Relaxed crystal structures

GeSb4Te7 (P-3m1), relaxed in rev-vdW-DF2:
{"group": "P-3m1", "cell": {"a": 4.303, "c": 23.741}, "sites": [["Sb", "2d", "1/3", "2/3", 0.1557], ["Sb", "2d", "1/3", "2/3", 0.4162], ["Ge", "1a", 0, 0, 0], ["Te", "1b", 0, 0, 0.5], ["Te", "2c", 0, 0, 0.228], ["Te", "2d", "1/3", "2/3", 0.6565], ["Te", "2d", "1/3", "2/3", 0.929]]}

GeAs4Te7 (P-3m1), relaxed in rev-vdW-DF2:
{"group": "P-3m1", "cell": {"a": 4.113, "c": 22.84}, "sites": [["As", "2d", "1/3", "2/3", 0.1588], ["As", "2d", "1/3", "2/3", 0.4197], ["Ge", "1a", 0, 0, 0], ["Te", "1b", 0, 0, 0.5], ["Te", "2c", 0, 0, 0.2279], ["Te", "2d", "1/3", "2/3", 0.6502], ["Te", "2d", "1/3", "2/3", 0.9227]]}

GeAs4Te7 (P3m1), relaxed in rev-vdW-DF2:
{"group": "P3m1", "cell": {"a": 4.108, "c": 23.012}, "sites": [["As", "1a", 0, 0, 0], ["Te", "1c", "2/3", "1/3", 0.07], ["Ge", "1b", "1/3", "2/3", 0.1647], ["Te", "1a", 0, 0, 0.2298], ["Te", "1c", "2/3", "1/3", 0.3533], ["As", "1b", "1/3", "2/3", 0.4223], ["Te", "1a", 0, 0, 0.5032], ["As", "1c", "2/3", "1/3", 0.5823], ["Te", "1b", "1/3", "2/3", 0.6519], ["Te", "1a", 0, 0, 0.7708], ["As", "1c", "2/3", "1/3", 0.8396], ["Te", "1b", "1/3", "2/3", 0.9211]]}

GeAs4Te7 (P-1), relaxed in rev-vdW-DF2:
{"group": "P-1", "cell": {"a": 7.252, "b": 7.131, "c": 7.083, "alpha": 99.62, "beta": 99.81, "gamma": 99.49}, "sites": [["Ge", "1a", 0, 0, 0], ["As", "2i", 0.7427, 0.8539, 0.4169], ["As", "2i", 0.4772, 0.7345, 0.8608], ["Te", "1h", 0.5, 0.5, 0.5], ["Te", "2i", 0.353, 0.9183, 0.2117], ["Te", "2i", 0.0677, 0.7799, 0.6281], ["Te", "2i", 0.7886, 0.6391, 0.0666]]}

Bi4GeTe7 (P-3m1), relaxed in rev-vdW-DF2:
{"group": "P-3m1", "cell": {"a": 4.39, "c": 24.064}, "sites": [["Bi", "2d", "1/3", "2/3", 0.1553], ["Bi", "2d", "1/3", "2/3", 0.4146], ["Ge", "1a", 0, 0, 0], ["Te", "1b", 0, 0, 0.5], ["Te", "2c", 0, 0, 0.228], ["Te", "2d", "1/3", "2/3", 0.6583], ["Te", "2d", "1/3", "2/3", 0.9313]]}
